Relaxed point defects in ZnP2 (P21/c)

Each is one defect in a periodic cell, named by the atoms that it adds and removes. Nearby atoms may have rearranged, and its site needn't be the most stable one. Unless it was free, the lattice is the bulk crystal's, which may come from another functional.

One interstitial Mn atom (MnP32Zn16, charge +3, atomic moments summing to 4 μB), relaxed in r2SCAN:
49
Lattice="7.1992 0 7.3583 1.6121 7.2645 -7.3586 -1.6121 7.2645 7.3586" pbc="T T T"
P 1.652 5.478 -4.504
Zn 1.716 9.045 -4.479
P 3.04 7.141 -4.256
Zn 3.898 6.528 -2.091
P 5.818 7.768 -1.646
P 0.865 12.692 -0.853
Zn 0.872 1.82 -0.797
P 0.857 5.425 -0.781
Zn 0.902 9.078 -0.819
P 2.213 3.735 -0.587
P 2.215 11.005 -0.594
P 2.195 7.124 -0.495
P 6.611 7.389 0.394
Zn 3.011 4.277 1.594
P 2.956 6.75 1.557
Zn 3.055 11.615 1.585
P 5.042 3.107 2.03
Zn 4.785 8.19 1.953
P 5.046 10.472 2.033
Mn 5.518 5.66 2.148
P 0.053 5.487 2.863
Zn 0.105 9.041 2.867
P 1.445 7.132 3.129
P 1.335 3.76 3.221
P 1.346 11.021 3.198
P 5.832 3.473 4.093
P 5.832 10.761 4.078
P 5.734 7.384 4.164
P 7.137 9.04 4.392
Zn 7.144 5.466 4.461
P 2.139 4.159 5.245
P 2.128 11.413 5.23
Zn 2.286 6.538 5.307
Zn 4.073 10.183 5.632
Zn 4.058 2.908 5.691
P 4.212 7.776 5.72
P 0.552 7.145 6.865
P 5.011 7.391 7.746
P 4.964 3.509 7.84
P 4.976 10.748 7.824
Zn 6.352 12.678 8.045
P 6.32 1.834 8.122
Zn 6.284 5.426 8.097
P 6.352 9.079 8.09
P 1.306 6.739 8.897
Zn 3.272 7.883 9.333
P 4.124 7.388 11.524
Zn 5.476 5.476 11.752
P 5.537 9.023 11.774

One interstitial Mn atom (MnP32Zn16, charge +1, atomic moments summing to 3.7 μB), loosely relaxed in r2SCAN:
49
Lattice="7.1992 0 7.3583 1.6121 7.2645 -7.3586 -1.6121 7.2645 7.3586" pbc="T T T"
P 1.669 5.473 -4.452
Zn 1.701 9.04 -4.443
P 3.064 7.134 -4.21
Zn 4.023 6.488 -2.121
P 5.877 7.768 -1.585
P 0.824 5.422 -0.892
Zn 0.854 9.144 -0.9
Zn 0.895 1.843 -0.784
P 2.157 7.159 -0.818
P 0.829 12.67 -0.804
P 2.225 3.774 -0.528
P 2.205 11.007 -0.518
P 6.646 7.373 0.451
Mn 0.927 7.17 1.082
Zn 3.077 11.586 1.641
Zn 3.09 4.312 1.658
P 3.009 6.696 1.845
P 5.056 3.071 2.046
Zn 4.924 7.983 2.032
P 5.025 10.367 2.048
P 0.075 5.501 2.943
Zn 0.098 9.057 2.989
P 1.372 3.753 3.262
P 1.376 11.026 3.255
P 1.482 7.13 3.431
P 5.788 3.473 4.087
P 5.778 10.771 4.08
P 5.747 7.386 4.208
Zn 7.044 5.448 4.358
P 7.1 9.075 4.397
P 2.131 4.113 5.31
P 2.153 11.395 5.297
Zn 2.349 6.465 5.549
Zn 4.096 2.901 5.701
Zn 4.11 10.181 5.732
P 4.259 7.772 5.785
P 0.541 7.121 6.937
P 5.02 7.374 7.816
P 4.963 3.462 7.878
P 4.993 10.758 7.906
P 6.371 1.818 8.138
Zn 6.251 5.361 8.097
P 6.389 9.058 8.134
Zn 6.329 12.682 8.135
P 1.32 6.722 8.949
Zn 3.258 7.949 9.395
P 4.138 7.382 11.559
Zn 5.459 5.465 11.788
P 5.515 9.049 11.813

One interstitial Mn atom (MnP32Zn16, charge -1, atomic moments summing to 2.5 μB), loosely relaxed in r2SCAN:
49
Lattice="7.1992 0 7.3583 1.6121 7.2645 -7.3586 -1.6121 7.2645 7.3586" pbc="T T T"
P 1.67 5.469 -4.44
Zn 1.705 9.047 -4.438
P 3.072 7.131 -4.213
Zn 4.023 6.48 -2.119
P 5.888 7.763 -1.575
Zn 0.922 9.108 -0.864
Zn 0.895 1.85 -0.794
P 0.845 5.44 -0.824
P 0.828 12.669 -0.795
P 2.279 7.142 -0.661
P 2.239 3.769 -0.522
P 2.228 11.015 -0.533
P 6.638 7.371 0.482
Mn 0.732 7.068 1.118
Zn 3.109 4.388 1.647
P 2.943 6.766 1.568
Zn 3.089 11.585 1.635
P 5.069 3.112 2.042
Zn 4.864 7.994 1.999
P 5.045 10.366 2.075
P 0.03 5.499 2.963
Zn 0.086 9.055 2.987
P 1.379 3.775 3.252
P 1.385 11.016 3.252
P 1.42 7.143 3.374
P 5.772 3.493 4.123
P 5.781 10.741 4.126
P 5.731 7.383 4.168
Zn 7.07 5.47 4.422
P 7.12 9.041 4.42
P 2.148 4.138 5.29
P 2.161 11.392 5.295
Zn 2.354 6.5 5.459
Zn 4.084 2.885 5.712
P 4.28 7.771 5.786
Zn 4.107 10.159 5.753
P 0.554 7.119 6.909
P 5.036 7.38 7.844
P 4.958 3.444 7.863
P 5.002 10.736 7.891
P 6.372 1.813 8.14
Zn 6.201 5.326 8.119
P 6.476 9.02 8.148
Zn 6.311 12.663 8.143
P 1.334 6.728 8.933
Zn 3.275 7.985 9.377
P 4.134 7.394 11.537
Zn 5.437 5.458 11.794
P 5.502 9.071 11.809

One interstitial Mn atom (MnP32Zn16, atomic moments summing to 2.9 μB), loosely relaxed in r2SCAN:
49
Lattice="7.1992 0 7.3583 1.6121 7.2645 -7.3586 -1.6121 7.2645 7.3586" pbc="T T T"
P 1.671 5.471 -4.44
Zn 1.713 9.048 -4.437
P 3.071 7.131 -4.208
Zn 4.025 6.469 -2.125
P 5.882 7.759 -1.587
Zn 0.914 9.113 -0.879
Zn 0.898 1.849 -0.791
P 0.854 5.453 -0.838
P 0.832 12.669 -0.797
P 2.263 7.152 -0.69
P 2.229 3.777 -0.517
P 2.221 11.009 -0.528
P 6.648 7.365 0.457
Mn 0.762 7.079 1.114
P 2.942 6.768 1.599
Zn 3.085 11.59 1.635
Zn 3.091 4.395 1.659
P 5.052 3.119 2.046
Zn 4.877 7.981 1.995
P 5.034 10.363 2.066
P 0.041 5.484 2.971
Zn 0.101 9.05 2.989
P 1.38 3.769 3.27
P 1.381 11.021 3.25
P 1.423 7.127 3.396
P 5.787 3.493 4.101
P 5.785 10.749 4.108
P 5.731 7.384 4.183
Zn 7.068 5.469 4.41
P 7.116 9.048 4.411
P 2.154 4.128 5.307
P 2.152 11.385 5.295
Zn 2.342 6.485 5.483
Zn 4.095 2.892 5.708
Zn 4.109 10.177 5.749
P 4.255 7.775 5.774
P 0.546 7.121 6.919
P 5.02 7.373 7.812
P 4.964 3.445 7.879
P 5.008 10.738 7.918
P 6.376 1.809 8.139
Zn 6.207 5.339 8.129
P 6.456 9.011 8.126
Zn 6.327 12.663 8.141
P 1.329 6.733 8.94
Zn 3.264 7.986 9.385
P 4.144 7.391 11.551
Zn 5.444 5.457 11.795
P 5.512 9.07 11.806

One interstitial Mn atom (MnP32Zn16, charge +2, atomic moments summing to 3 μB), loosely relaxed in r2SCAN:
49
Lattice="7.1992 0 7.3583 1.6121 7.2645 -7.3586 -1.6121 7.2645 7.3586" pbc="T T T"
P 1.693 5.529 -4.436
Zn 1.696 9.08 -4.409
P 3.085 7.168 -3.965
Zn 3.957 6.482 -1.814
P 5.846 7.807 -1.611
Zn 0.838 1.896 -0.903
P 0.868 12.767 -0.899
P 0.836 5.44 -0.818
Zn 0.882 9.141 -0.806
P 2.193 3.763 -0.552
P 2.218 11.069 -0.544
P 2.146 7.157 -0.434
P 6.595 7.409 0.419
Mn 0.895 14.332 1.069
Zn 3.077 4.347 1.616
P 2.925 6.741 1.579
Zn 3.094 11.587 1.651
P 5.013 3.12 2.03
Zn 4.857 7.977 2.02
P 5.051 10.356 2.031
P 0.046 5.482 2.901
Zn 0.062 9.052 2.89
P 1.431 7.152 3.132
P 1.366 3.775 3.233
P 1.353 11.027 3.232
P 5.781 3.519 4.058
P 5.787 10.742 4.075
P 5.74 7.399 4.176
Zn 7.042 5.476 4.407
P 7.127 9.057 4.434
Zn 2.415 6.497 5.212
P 2.143 4.147 5.274
P 2.121 11.398 5.278
Zn 4.107 2.946 5.701
P 4.254 7.782 5.747
Zn 4.077 10.173 5.668
P 0.582 7.222 6.569
P 5.014 7.389 7.782
P 4.981 3.504 7.885
P 4.939 10.73 7.851
P 6.374 1.801 8.114
Zn 6.294 5.436 8.115
P 6.351 9.094 8.112
Zn 6.153 12.658 8.052
P 1.389 6.718 9.175
Zn 3.301 8.01 9.361
P 4.114 7.403 11.54
Zn 5.39 5.462 11.706
P 5.478 9.082 11.742
